Relaxed structures from a DFT study of Hf on C's site in C (Fd-3m)

They can include metastable forms and reference structures, such as a clean host or a free molecule. Learned potentials proposed many of the starting structures, and made any amorphous part.

A periodic cell (C215Hf, charge -1, net moment 1 μB), relaxed in HSE06:
216
Lattice="0 0 10.6793 0 -10.6793 0 10.6793 0 0" pbc="T T T"
C 4.235 -6.89 0.23
C 1.996 -4.681 0.23
C 0.44 -10.239 0.444
C 4.009 -10.239 0.442
C 7.577 -10.247 0.444
C 5.836 -8.501 0.445
C 9.34 -8.462 0.443
C 0.426 -6.674 0.446
C 7.573 -6.679 0.441
C 5.805 -4.897 0.446
C 9.338 -4.892 0.441
C 0.395 -3.07 0.445
C 7.571 -3.109 0.443
C 2.223 -1.332 0.442
C 5.791 -1.332 0.444
C 9.334 -1.324 0.444
C 2.228 -8.461 0.452
C 4.004 -3.11 0.452
C 6.701 -9.37 1.331
C 10.21 -9.37 1.338
C 3.116 -9.348 1.334
C 4.959 -7.619 1.304
C 8.455 -7.57 1.334
Hf 3.116 -5.785 1.334
C 6.688 -5.786 1.334
C 10.223 -5.786 1.334
C 1.273 -3.952 1.304
C 8.455 -4.001 1.334
C 3.116 -2.223 1.334
C 6.701 -2.201 1.338
C 10.21 -2.201 1.331
C 1.333 -0.446 1.334
C 4.898 -0.446 1.334
C 8.455 -0.446 1.334
C 1.273 -7.619 1.365
C 4.959 -3.952 1.365
C 2.223 -10.239 2.227
C 5.791 -10.239 2.224
C 9.334 -10.247 2.225
C 0.395 -8.501 2.223
C 4.004 -8.461 2.217
C 7.571 -8.462 2.225
C 5.805 -6.674 2.223
C 9.338 -6.679 2.228
C 0.426 -4.897 2.223
C 7.573 -4.892 2.228
C 2.228 -3.11 2.217
C 5.836 -3.07 2.223
C 9.34 -3.109 2.225
C 0.44 -1.332 2.224
C 4.009 -1.332 2.227
C 7.577 -1.324 2.225
C 1.996 -6.89 2.439
C 4.235 -4.681 2.439
C 1.326 -9.363 3.122
C 8.453 -9.35 3.118
C 4.897 -9.347 3.113
C 6.681 -7.566 3.115
C 10.213 -7.576 3.125
C 8.455 -5.786 3.118
C 6.698 -3.995 3.125
C 10.229 -4.005 3.115
C 1.335 -2.224 3.113
C 4.906 -2.208 3.122
C 8.458 -2.221 3.118
C 3.116 -0.446 3.116
C 6.679 -0.443 3.117
C 10.232 -0.448 3.117
C 3.088 -7.608 3.157
C 1.273 -5.816 3.167
C 4.959 -5.755 3.167
C 3.144 -3.963 3.157
C 0.441 -10.243 4.009
C 4.006 -10.238 4.008
C 7.564 -10.235 4.006
C 2.228 -8.494 4.043
C 5.785 -8.454 4.003
C 9.336 -8.462 4.01
C 0.395 -6.675 4.05
C 4.004 -6.668 4.01
C 7.571 -6.676 4.011
C 2.228 -4.903 4.01
C 5.836 -4.896 4.05
C 9.34 -4.895 4.011
C 0.446 -3.117 4.003
C 4.004 -3.077 4.043
C 7.575 -3.109 4.01
C 2.225 -1.333 4.008
C 5.791 -1.328 4.009
C 9.346 -1.336 4.006
C 3.113 -9.365 4.914
C 6.675 -9.345 4.894
C 10.233 -9.348 4.897
C 1.326 -7.573 4.911
C 4.897 -7.564 4.895
C 8.453 -7.569 4.899
C 3.116 -5.786 4.897
C 6.701 -5.782 4.919
C 10.21 -5.789 4.919
C 1.335 -4.007 4.895
C 4.906 -3.998 4.911
C 8.458 -4.002 4.899
C 3.119 -2.206 4.914
C 6.678 -2.223 4.897
C 10.236 -2.226 4.894
C 1.333 -0.448 4.897
C 4.898 -0.443 4.897
C 8.455 -0.446 4.896
C 2.226 -10.244 5.793
C 5.787 -10.235 5.783
C 9.344 -10.237 5.785
C 0.441 -8.46 5.791
C 4.006 -8.459 5.787
C 7.564 -8.457 5.784
C 2.223 -6.678 5.788
C 5.791 -6.676 5.788
C 9.334 -6.676 5.796
C 0.44 -4.895 5.788
C 4.009 -4.893 5.788
C 7.577 -4.895 5.796
C 2.225 -3.112 5.787
C 5.791 -3.111 5.791
C 9.346 -3.114 5.784
C 0.445 -1.336 5.783
C 4.006 -1.327 5.793
C 7.567 -1.335 5.785
C 1.333 -9.348 6.677
C 4.898 -9.348 6.671
C 8.455 -9.347 6.674
C 3.116 -7.567 6.674
C 6.679 -7.568 6.672
C 10.232 -7.568 6.676
C 1.333 -5.786 6.674
C 4.898 -5.786 6.674
C 8.455 -5.786 6.674
C 3.116 -4.004 6.674
C 6.679 -4.003 6.676
C 10.232 -4.003 6.672
C 1.333 -2.223 6.671
C 4.898 -2.223 6.677
C 8.455 -2.224 6.674
C 3.116 -0.446 6.674
C 6.676 -0.446 6.674
C 10.234 -0.446 6.674
C 0.445 -10.235 7.565
C 4.006 -10.244 7.555
C 7.567 -10.237 7.563
C 2.225 -8.459 7.561
C 5.791 -8.46 7.557
C 9.346 -8.457 7.564
C 0.44 -6.676 7.56
C 4.009 -6.678 7.56
C 7.577 -6.676 7.552
C 2.223 -4.893 7.56
C 5.791 -4.895 7.56
C 9.334 -4.895 7.552
C 0.441 -3.111 7.557
C 4.006 -3.112 7.561
C 7.564 -3.114 7.564
C 2.226 -1.327 7.555
C 5.787 -1.336 7.565
C 9.344 -1.335 7.563
C 3.119 -9.365 8.434
C 4.906 -7.573 8.437
C 8.458 -7.569 8.449
C 6.701 -5.789 8.429
C 10.21 -5.782 8.429
C 1.326 -3.998 8.437
C 8.453 -4.002 8.449
C 3.113 -2.206 8.434
C 6.678 -9.348 8.451
C 10.236 -9.345 8.454
C 1.335 -7.564 8.453
C 3.116 -5.786 8.451
C 4.897 -4.007 8.453
C 6.675 -2.226 8.454
C 10.233 -2.223 8.451
C 1.333 -0.443 8.451
C 4.898 -0.448 8.451
C 8.455 -0.446 8.452
C 2.225 -10.238 9.34
C 5.791 -10.243 9.339
C 9.346 -10.235 9.342
C 0.446 -8.454 9.345
C 4.004 -8.494 9.305
C 7.575 -8.462 9.338
C 2.228 -6.668 9.338
C 5.836 -6.675 9.298
C 9.34 -6.676 9.337
C 0.395 -4.896 9.298
C 4.004 -4.903 9.338
C 7.571 -4.895 9.337
C 2.228 -3.077 9.305
C 5.785 -3.117 9.345
C 9.336 -3.109 9.338
C 0.441 -1.328 9.339
C 4.006 -1.333 9.34
C 7.564 -1.336 9.342
C 4.906 -9.363 10.226
C 8.458 -9.35 10.23
C 1.335 -9.347 10.235
C 3.144 -7.608 10.191
C 6.698 -7.576 10.223
C 10.229 -7.566 10.233
C 1.273 -5.755 10.181
C 4.959 -5.816 10.181
C 8.455 -5.786 10.23
C 3.088 -3.963 10.191
C 6.681 -4.005 10.233
C 10.213 -3.995 10.223
C 1.326 -2.208 10.226
C 4.897 -2.224 10.235
C 8.453 -2.221 10.23
C 3.116 -0.446 10.232
C 6.679 -0.448 10.231
C 10.232 -0.443 10.231
